Relaxed surfaces of La5Sc3O12 (P-1)

Miller indices refer to the conventional cell with roughly a = 5.9 Å, b = 8.3 Å, c = 5.8 Å, alpha = 90.0°, beta = 90.0°, gamma = 90.0°. A slab's termination, or an adsorbate's site, needn't be the most stable one. Unless it was free, the lattice is the bulk crystal's, which may come from another functional.

A (-121) slab (20 La, 48 O and 12 Sc atoms), relaxed in r2SCAN:
80
Lattice="8.2729 0 0 0.2776 11.6928 0 0 0 27.3706" pbc="T T F"
O 1.987 2.376 8.184
O 6.523 6.581 8.449
O 2.302 8.374 8.546
O 5.947 0.713 8.562
O 8.333 10.216 8.863
La 1.939 4.522 8.951
La 8.169 1.517 9.1
La 4.406 7.69 9.29
La 8.293 7.757 9.332
La 3.77 1.409 9.379
O 7.949 3.861 9.429
Sc 6.143 4.839 9.437
O 4.074 5.407 9.38
Sc 2.047 10.178 9.432
Sc 6.404 10.629 9.464
O 4.195 10.445 9.673
O 1.616 0.471 10.26
O 5.198 3.127 10.265
O 6.446 8.727 10.499
O 1.353 6.258 10.635
O 2.283 3.43 11.007
O 7.04 11.543 11.054
O 1.766 9.288 11.197
O 6.398 5.694 11.25
O 4.08 7.427 11.652
La 4.048 4.809 11.93
O 3.827 0.941 11.984
La 6.018 1.801 12.031
La 0.195 4.738 12.111
Sc 1.903 1.647 12.183
Sc 2.024 7.491 12.277
Sc 6.109 7.561 12.294
La 3.878 10.3 12.258
O 8.259 2.367 12.355
La 8.171 10.199 12.509
O 8.189 7.653 12.782
O 1.739 11.588 13.241
O 2.251 5.699 13.31
O 5.806 9.426 13.338
O 5.358 3.521 13.53
O 2.7 8.673 13.841
O 2.252 2.768 14.032
O 6.319 0.606 14.129
O 5.806 6.495 14.061
O 8.142 4.541 14.589
La 8.16 1.995 14.862
O 8.071 9.827 15.016
La 4.18 1.894 15.113
Sc 1.949 4.633 15.077
Sc 6.033 4.703 15.093
Sc 6.154 10.547 15.188
La 7.862 7.456 15.259
La 2.039 10.393 15.339
La 4.009 7.385 15.441
O 4.231 11.253 15.387
O 3.977 4.767 15.719
O 1.659 6.5 16.12
O 6.292 2.906 16.173
O 1.017 0.651 16.317
O 5.774 8.764 16.364
O 6.704 5.936 16.736
O 1.611 3.467 16.871
O 6.164 0.03 17.111
O 2.859 9.067 17.106
O 3.863 1.749 17.698
Sc 1.653 1.565 17.907
Sc 6.011 2.016 17.938
Sc 1.915 7.355 17.934
O 8.382 8.333 17.941
La 8.037 4.437 18.038
O 3.983 6.787 17.99
La 4.288 10.785 17.992
La 3.652 4.504 18.081
La 8.161 10.677 18.271
La 6.119 7.672 18.42
O 7.997 1.978 18.507
O 5.755 3.82 18.825
O 2.11 11.481 18.809
O 1.534 5.613 18.921
O 6.07 9.818 19.187

A (100) slab (10 La, 24 O and 6 Sc atoms), relaxed in r2SCAN with the first 16 atoms held:
40
Lattice="5.7497 0 0 -0.1124 8.4251 0 0 0 26.9892" pbc="T T F"
La 0.059 2.277 11.69
O 2.154 6.209 11.724
La 2.888 0.062 12.003
Sc 2.832 4.274 12.003
O 3.511 2.339 12.281
La 5.605 6.272 12.315
O 0.988 0.701 13.227
O 1.144 3.851 13.234
O 4.028 4.752 13.755
O 4.007 7.869 13.902
La 2.753 2.323 14.693
O 0.609 6.374 14.695
Sc 0.02 0.093 14.97
Sc -0.036 4.305 14.97
O 5.069 2.236 15.245
La 2.924 6.287 15.247
O 3.787 4.417 8.196
O 3.737 8.272 8.261
La 2.987 2.154 8.755
O 0.47 6.326 8.88
Sc 5.541 4.363 9.189
La 2.792 6.284 9.166
Sc 5.527 8.334 9.165
O 5.181 2.187 9.288
O 1.66 0.635 9.991
O 1.637 3.769 10.208
O 4.576 4.675 10.892
O 4.778 7.981 10.923
O 1.697 0.683 16.125
O 1.683 3.905 16.077
O 4.488 4.764 16.644
O 4.493 7.901 16.627
La -0.024 2.263 17.642
Sc 2.637 4.24 17.817
O 2.333 6.299 17.757
La -0.004 6.348 17.971
La 2.815 0.204 18.139
O 3.48 2.443 18.195
O 0.858 4.119 18.704
O 0.629 0.14 18.799
